Relaxed structures: Fm-3m Ca(100) on Fm-3m TiN(100)

5 cells of Ca(100) on 8 of TiN(100), with [031] along [001]; the film is strained by −3.6% and −3.6% in the plane and +5.3% along its normal. The learned potential PET-MAD placed the film on the substrate, for up to three pairs of terminations. DFT then relaxed up to 6 Å on each side of the interface, with the rest of the substrate held and the rest of the film rigid, and the same atoms of each slab alone.

The interface (Ca25N48Ti48), relaxed in r2SCAN+rVV10:
121
Lattice="5.9858 5.9858 0 -5.9858 5.9858 0 0 0 38.4" pbc="T T F"
N -2.991 2.993 6.854
N 0.001 2.993 6.854
N -5.984 5.985 6.854
N -2.992 5.985 6.854
N 0.001 5.985 6.854
N 2.994 5.985 6.854
N -2.992 8.978 6.854
N 0.001 8.978 6.854
Ti -1.496 4.487 7.036
Ti 1.496 4.487 7.036
Ti -4.489 7.48 7.036
Ti -1.496 7.48 7.036
Ti 1.496 7.48 7.036
Ti 4.489 7.48 7.036
Ti -1.496 10.473 7.036
Ti 1.496 10.473 7.036
Ti -0.002 2.991 9.037
Ti 2.991 2.991 9.037
N -1.497 4.488 9.017
N 1.496 4.488 9.017
Ti -2.995 5.984 9.037
Ti -0.002 5.984 9.037
Ti 2.991 5.984 9.037
Ti 5.984 5.984 9.037
N -4.49 7.481 9.017
N -1.497 7.481 9.017
N 1.496 7.481 9.017
N 4.489 7.481 9.017
Ti -0.002 8.977 9.037
Ti 2.991 8.977 9.037
N -1.497 10.473 9.017
N 1.496 10.473 9.017
Ti 1.494 1.496 11.117
N -0.001 2.992 11.147
N 2.992 2.992 11.147
Ti -1.499 4.489 11.117
Ti 1.494 4.489 11.117
Ti 4.487 4.489 11.117
N -2.993 5.984 11.147
N -0.001 5.984 11.147
N 2.992 5.984 11.147
N 5.985 5.984 11.147
Ti -1.499 7.482 11.117
Ti 1.494 7.482 11.117
Ti 4.487 7.482 11.117
N -0.001 8.977 11.147
N 2.992 8.977 11.147
Ti 1.494 10.475 11.117
N 1.495 1.501 13.216
N -1.495 4.491 13.196
N 1.503 4.492 13.229
N 4.48 4.484 13.229
N -1.501 7.484 13.223
N 1.498 7.478 13.223
N 4.488 7.476 13.216
N 1.491 10.471 13.196
Ti -2.991 3.005 13.254
Ti -0.017 2.988 13.261
Ti -5.971 5.989 13.26
Ti -2.998 5.972 13.254
Ti -0.014 5.988 13.268
Ti 2.996 6.003 13.282
Ti -2.999 8.958 13.282
Ti 0.012 8.974 13.268
Ti 1.484 1.527 15.326
N -2.98 2.999 15.341
Ti -1.459 4.516 15.288
N -3.009 5.978 15.342
Ti 4.498 7.45 15.326
Ti -1.507 7.512 15.345
Ti 1.505 7.451 15.345
Ti 1.455 10.447 15.288
N -0.005 3.003 15.362
N 2.978 2.985 15.411
Ti 1.531 4.508 15.362
Ti 4.451 4.47 15.362
N -0.001 5.999 15.38
N 3.004 5.992 15.411
N -0.002 8.964 15.38
N 0.002 11.96 15.361
Ti -2.942 3.048 17.289
Ti -0.043 3.039 17.33
Ti -3.047 5.929 17.29
Ti 0.039 11.924 17.329
Ti 2.935 2.94 17.434
Ti -0.032 6.009 17.364
Ti 3.047 6.037 17.435
Ti 0.028 8.953 17.364
N -1.508 4.522 17.487
N 1.505 10.44 17.486
N -1.456 1.517 17.581
N 1.453 1.474 17.581
N 1.481 4.512 17.585
N -1.541 7.456 17.592
N 1.538 7.507 17.591
N -1.484 10.45 17.584
Ca 0.003 1.494 19.974
Ca 1.286 4.741 20.033
Ca -1.96 6.754 20.001
Ca 1.962 8.208 20
Ca -1.289 10.221 20.032
Ca -1.235 3.888 22.857
Ca -4.749 5.083 22.856
Ca 2.398 2.671 22.962
Ca 3.589 6.3 22.962
Ca 0.001 7.478 23.028
Ca 0.001 1.492 25.783
Ca 1.198 5.084 25.783
Ca -2.393 6.281 25.783
Ca 2.395 8.675 25.783
Ca -1.196 9.872 25.783
Ca 2.392 2.689 28.672
Ca -1.199 3.887 28.672
Ca -4.791 5.084 28.672
Ca 3.589 6.281 28.672
Ca -0.002 7.478 28.672
Ca -0.001 1.492 31.48
Ca 1.196 5.084 31.48
Ca -2.396 6.281 31.48
Ca 2.393 8.675 31.48
Ca -1.198 9.872 31.48

The strained slab of Fm-3m Ca(100) alone (Ca25), relaxed in r2SCAN+rVV10:
25
Lattice="5.9858 5.9858 0 -5.9858 5.9858 0 0 0 25.6" pbc="T T F"
Ca 0.002 1.485 7.109
Ca 1.199 5.077 7.109
Ca -2.392 6.274 7.109
Ca 2.396 8.668 7.109
Ca -1.195 9.866 7.109
Ca 2.395 2.683 9.914
Ca -1.196 3.88 9.914
Ca -4.788 5.077 9.914
Ca 3.592 6.274 9.914
Ca 0.001 7.471 9.914
Ca 0.004 1.486 12.794
Ca 1.201 5.077 12.794
Ca -2.39 6.274 12.794
Ca 2.398 8.669 12.794
Ca -1.193 9.866 12.794
Ca 2.395 2.683 15.683
Ca -1.196 3.88 15.683
Ca -4.788 5.077 15.683
Ca 3.592 6.274 15.683
Ca 0.001 7.472 15.683
Ca 0.002 1.486 18.491
Ca 1.199 5.077 18.491
Ca -2.392 6.274 18.491
Ca 2.396 8.668 18.491
Ca -1.195 9.866 18.491
